Relaxed surfaces of Ti3Ta2B6 (Cmmm)

Miller indices refer to the conventional cell with roughly a = 3.1 Å, b = 22.5 Å, c = 3.3 Å. A slab's termination, or an adsorbate's site, needn't be the most stable one. Unless it was free, the lattice is the bulk crystal's, which may come from another functional.

A (131) slab (24 B, 8 Ta and 12 Ti atoms), relaxed in r2SCAN:
44
Lattice="4.4811 0 0 -1.3329 11.7255 0 0 0 22.4394" pbc="T T F"
B 0.696 4.042 7.6
Ti 2.895 4.65 7.657
B -0.493 8.432 7.655
Ta 1.722 9.089 7.842
B 4.128 1.063 7.887
Ti 1.788 1.921 8.096
B 4.084 2.755 8.214
Ta 0.676 6.387 8.221
B 2.911 7.129 8.228
Ti -0.555 10.881 8.356
B 1.71 11.607 8.515
B 3.018 3.331 9.594
Ti 0.77 4.044 9.843
B 1.84 7.805 9.767
B 1.96 0.437 9.886
Ta -0.404 8.532 9.985
Ti 4.201 1.289 10.19
Ta 3.015 5.762 10.291
B 1.961 2.129 10.405
Ti 1.826 10.238 10.448
B 0.778 6.496 10.526
B -0.427 10.953 10.679
B 0.909 2.691 11.76
B -0.296 7.149 11.914
Ti 3.137 3.406 11.991
B 3.002 11.516 12.035
Ta 1.949 7.882 12.148
Ti 2.095 0.629 12.249
Ta 0.886 5.112 12.455
B -0.145 1.482 12.553
Ti -0.287 9.601 12.596
B 3.123 5.84 12.672
B 1.946 10.314 12.846
B 3.253 2.037 13.924
Ti 1.038 2.763 14.083
B 2.053 6.516 14.212
Ta -0.194 7.257 14.218
B 0.879 10.889 14.226
Ti -1.305 11.723 14.343
B 2.169 0.856 14.553
Ta 3.242 4.555 14.597
B 0.976 5.212 14.785
Ti 2.069 8.994 14.782
B -0.214 9.603 14.839

A (131) slab with OH added as an adsorbate (48 B, 1 H, 1 O, 16 Ta and 24 Ti atoms), relaxed in r2SCAN with the first 44 atoms held:
90
Lattice="8.9622 0 0 -1.3329 11.7255 0 0 0 22.4394" pbc="T T F"
B 0.696 4.042 6.35
B 5.177 4.042 6.35
Ti 2.895 4.65 6.407
Ti 7.376 4.65 6.407
B -0.493 8.432 6.405
B 3.988 8.432 6.405
B 4.128 1.063 6.637
B 8.609 1.063 6.637
Ta 1.722 9.089 6.592
Ta 6.203 9.089 6.592
Ti 1.788 1.921 6.846
Ti 6.269 1.921 6.846
B 4.084 2.755 6.964
B 8.565 2.755 6.964
Ta 0.676 6.387 6.971
Ta 5.157 6.387 6.971
B 2.911 7.129 6.978
B 7.392 7.129 6.978
Ti -0.555 10.881 7.106
Ti 3.926 10.881 7.106
B 1.71 11.607 7.265
B 6.191 11.607 7.265
B 3.018 3.331 8.344
B 7.499 3.331 8.344
B 1.84 7.805 8.517
B 6.321 7.805 8.517
B 1.96 0.437 8.636
B 6.442 0.437 8.636
Ti 0.77 4.044 8.593
Ti 5.251 4.044 8.593
Ta -0.404 8.532 8.735
Ta 4.077 8.532 8.735
Ti 4.201 1.289 8.94
Ti 8.682 1.289 8.94
Ta 3.015 5.762 9.041
Ta 7.496 5.762 9.041
B 1.961 2.129 9.155
B 6.442 2.129 9.155
Ti 1.826 10.238 9.198
Ti 6.307 10.238 9.198
B 0.778 6.496 9.276
B 5.259 6.496 9.276
B -0.427 10.953 9.429
B 4.054 10.953 9.429
B 0.9 2.693 10.507
B 5.389 2.692 10.531
B 4.186 7.143 10.664
B -0.292 7.15 10.659
Ti 3.141 3.401 10.756
Ti 7.612 3.409 10.752
B 3.003 11.509 10.779
B 7.476 11.517 10.786
Ta 1.95 7.881 10.898
Ta 6.43 7.886 10.89
Ti 2.082 0.617 10.988
Ti 6.57 0.632 11.009
Ta 0.894 5.113 11.207
Ta 5.365 5.109 11.21
B -0.158 1.486 11.304
B 4.338 1.474 11.304
Ti -0.29 9.601 11.343
Ti 4.193 9.601 11.344
B 3.133 5.846 11.432
B 7.609 5.849 11.416
B 1.941 10.302 11.585
B 6.424 10.314 11.593
B 3.201 1.964 12.567
B 7.724 2.053 12.71
Ti 1.034 2.752 12.814
B 6.565 6.557 12.923
Ti 5.467 2.755 12.971
B 2.067 6.532 12.997
Ta -0.177 7.256 12.961
Ta 4.293 7.261 12.966
B 0.871 10.879 12.972
B 5.357 10.884 12.974
Ti 0.014 0.001 13.095
Ti 3.156 11.692 13.08
B 2.167 0.847 13.301
B 6.634 0.851 13.307
Ta 7.726 4.565 13.341
Ta 3.269 4.531 13.432
B 1.008 5.225 13.546
B 5.517 5.322 13.492
Ti 2.061 8.993 13.532
Ti 6.554 8.998 13.531
B -0.216 9.6 13.585
B 4.27 9.593 13.587
O 4.234 3.261 14.722
H 3.696 2.493 14.956

A (131) slab with OH added as an adsorbate (48 B, 1 H, 1 O, 16 Ta and 24 Ti atoms), relaxed in r2SCAN with the first 44 atoms held:
90
Lattice="8.9622 0 0 -1.3329 11.7255 0 0 0 22.4394" pbc="T T F"
B 0.696 4.042 6.35
B 5.177 4.042 6.35
Ti 2.895 4.65 6.407
Ti 7.376 4.65 6.407
B -0.493 8.432 6.405
B 3.988 8.432 6.405
B 4.128 1.063 6.637
B 8.609 1.063 6.637
Ta 1.722 9.089 6.592
Ta 6.203 9.089 6.592
Ti 1.788 1.921 6.846
Ti 6.269 1.921 6.846
B 4.084 2.755 6.964
B 8.565 2.755 6.964
Ta 0.676 6.387 6.971
Ta 5.157 6.387 6.971
B 2.911 7.129 6.978
B 7.392 7.129 6.978
Ti -0.555 10.881 7.106
Ti 3.926 10.881 7.106
B 1.71 11.607 7.265
B 6.191 11.607 7.265
B 3.018 3.331 8.344
B 7.499 3.331 8.344
B 1.84 7.805 8.517
B 6.321 7.805 8.517
B 1.96 0.437 8.636
B 6.442 0.437 8.636
Ti 0.77 4.044 8.593
Ti 5.251 4.044 8.593
Ta -0.404 8.532 8.735
Ta 4.077 8.532 8.735
Ti 4.201 1.289 8.94
Ti 8.682 1.289 8.94
Ta 3.015 5.762 9.041
Ta 7.496 5.762 9.041
B 1.961 2.129 9.155
B 6.442 2.129 9.155
Ti 1.826 10.238 9.198
Ti 6.307 10.238 9.198
B 0.778 6.496 9.276
B 5.259 6.496 9.276
B -0.427 10.953 9.429
B 4.054 10.953 9.429
B 0.908 2.696 10.511
B 5.391 2.694 10.511
Ti 3.138 3.406 10.741
Ti 7.619 3.406 10.741
B -0.3 7.148 10.664
B 4.184 7.147 10.664
B 3.001 11.517 10.78
B 7.483 11.522 10.785
Ta 1.949 7.879 10.903
Ta 6.432 7.883 10.898
Ti 2.093 0.639 10.999
Ti 6.577 0.632 10.997
Ta 0.886 5.112 11.203
Ta 5.368 5.116 11.206
B -0.147 1.491 11.291
B 4.336 1.483 11.302
Ti 4.195 9.597 11.342
B 3.123 5.834 11.423
B 7.607 5.833 11.41
Ti -0.302 9.61 11.38
B 1.95 10.313 11.598
B 6.432 10.317 11.602
B 3.252 2.04 12.678
B 7.737 2.027 12.673
Ti 1.033 2.753 12.836
Ti 5.518 2.763 12.834
B 5.336 10.898 12.947
B 2.056 6.499 12.96
B 6.523 6.538 13.008
Ta -0.194 7.234 12.973
Ta 4.285 7.247 12.97
B 0.925 10.893 12.961
Ti 0.005 0.006 13.087
Ti 4.509 0.001 13.088
B 2.176 0.845 13.316
B 6.643 0.855 13.301
Ta 3.243 4.543 13.347
Ta 7.719 4.559 13.339
B 0.975 5.196 13.534
B 5.452 5.209 13.539
Ti 2.126 8.988 13.524
Ti 6.536 8.98 13.507
B 4.28 9.611 13.586
B -0.119 9.582 13.682
O -1.143 10.227 14.666
H -0.857 10.342 15.577

A (131) slab with OH added as an adsorbate (48 B, 1 H, 1 O, 16 Ta and 24 Ti atoms), relaxed in r2SCAN with the first 44 atoms held:
90
Lattice="8.9622 0 0 -1.3329 11.7255 0 0 0 22.4394" pbc="T T F"
B 0.696 4.042 6.35
B 5.177 4.042 6.35
Ti 2.895 4.65 6.407
Ti 7.376 4.65 6.407
B -0.493 8.432 6.405
B 3.988 8.432 6.405
B 4.128 1.063 6.637
B 8.609 1.063 6.637
Ta 1.722 9.089 6.592
Ta 6.203 9.089 6.592
Ti 1.788 1.921 6.846
Ti 6.269 1.921 6.846
B 4.084 2.755 6.964
B 8.565 2.755 6.964
Ta 0.676 6.387 6.971
Ta 5.157 6.387 6.971
B 2.911 7.129 6.978
B 7.392 7.129 6.978
Ti -0.555 10.881 7.106
Ti 3.926 10.881 7.106
B 1.71 11.607 7.265
B 6.191 11.607 7.265
B 3.018 3.331 8.344
B 7.499 3.331 8.344
B 1.84 7.805 8.517
B 6.321 7.805 8.517
B 1.96 0.437 8.636
B 6.442 0.437 8.636
Ti 0.77 4.044 8.593
Ti 5.251 4.044 8.593
Ta -0.404 8.532 8.735
Ta 4.077 8.532 8.735
Ti 4.201 1.289 8.94
Ti 8.682 1.289 8.94
Ta 3.015 5.762 9.041
Ta 7.496 5.762 9.041
B 1.961 2.129 9.155
B 6.442 2.129 9.155
Ti 1.826 10.238 9.198
Ti 6.307 10.238 9.198
B 0.778 6.496 9.276
B 5.259 6.496 9.276
B -0.427 10.953 9.429
B 4.054 10.953 9.429
B 0.909 2.691 10.514
B 5.388 2.695 10.519
Ti 3.137 3.399 10.749
Ti 7.617 3.405 10.741
B -0.296 7.144 10.661
B 4.181 7.148 10.665
B 3.003 11.511 10.782
B 7.482 11.515 10.786
Ta 1.948 7.878 10.901
Ta 6.426 7.882 10.898
Ti 2.091 0.625 10.996
Ti 6.574 0.631 11.002
Ta 0.892 5.107 11.199
Ta 5.359 5.111 11.207
B -0.148 1.483 11.305
B 4.336 1.477 11.302
Ti -0.289 9.601 11.343
Ti 4.193 9.598 11.348
B 3.125 5.85 11.434
B 7.603 5.842 11.414
B 1.946 10.306 11.59
B 6.426 10.313 11.595
B 3.249 2.003 12.636
B 7.732 2.045 12.689
Ti 1.044 2.745 12.832
Ti 5.505 2.757 12.853
B 2.065 6.515 12.97
B 6.536 6.527 12.953
Ta -0.191 7.257 12.959
Ta 4.288 7.253 12.97
B 0.878 10.881 12.972
B 5.36 10.887 12.981
Ti -1.307 11.721 13.094
Ti 3.168 11.71 13.088
B 2.183 0.844 13.301
B 6.648 0.854 13.308
Ta 7.717 4.55 13.336
Ta 3.217 4.524 13.55
B 5.482 5.225 13.505
B 0.944 5.265 13.518
Ti 2.063 8.992 13.531
Ti 6.554 8.993 13.532
B -0.214 9.604 13.587
B 4.27 9.592 13.589
O 3.228 3.841 15.321
H 2.982 3.106 15.881
